Relaxed point defects in Pa2CuAu3 (Imm2)

Each is one defect in a periodic cell, named by the atoms that it adds and removes. Nearby atoms may have rearranged, and its site needn't be the most stable one. Unless it was free, the lattice is the bulk crystal's, which may come from another functional.

One Cu vacancy (Au24Cu7Pa16, net moment 0.1 μB), relaxed in r2SCAN:
47
Lattice="-9.4177 0 0.0025 4.7068 -6.2707 8.153 9.4135 0 16.306" pbc="T T T"
Au -7.11 0 1.484
Au -2.309 0 1.483
Cu -4.708 0 2.67
Pa -2.339 -1.57 4.067
Pa 2.337 -1.57 4.066
Au -0.002 0 5.249
Au -4.711 0 5.3
Au -4.711 -3.129 5.547
Au -0.002 -3.135 5.541
Cu -2.355 -3.137 6.758
Cu 2.353 -3.138 6.757
Au -2.35 0 6.809
Au 2.347 0 6.808
Pa -4.711 -1.557 8.146
Pa -0.002 -4.713 8.156
Pa 4.707 -4.716 8.173
Pa -0.002 -1.56 8.152
Au -2.361 -3.137 9.391
Au 2.354 -3.136 9.39
Au -2.354 0 9.619
Au 2.349 0 9.618
Cu -0.002 0 10.837
Cu 4.707 0 10.831
Au -0.002 -3.151 10.894
Au 4.706 -3.06 10.894
Pa 2.367 -4.701 12.22
Pa 7.043 -4.7 12.219
Pa -2.346 -1.573 12.238
Pa 2.34 -1.573 12.238
Au -0.004 0 13.473
Au 4.705 0 13.464
Au -0.004 -3.141 13.7
Au 4.705 -3.136 13.694
Cu 2.352 -3.133 14.911
Cu 7.06 -3.133 14.91
Au 2.351 0 14.975
Au 7.061 0 14.973
Pa -0.004 -4.714 16.299
Pa 4.705 -4.711 16.305
Pa 4.705 -1.558 16.309
Pa 9.413 -1.555 16.326
Au 2.346 -3.134 17.544
Au 7.061 -3.134 17.543
Au 9.413 -3.21 19.047
Au 4.704 -3.12 19.047
Pa 2.36 -4.698 20.391
Pa 7.047 -4.698 20.391
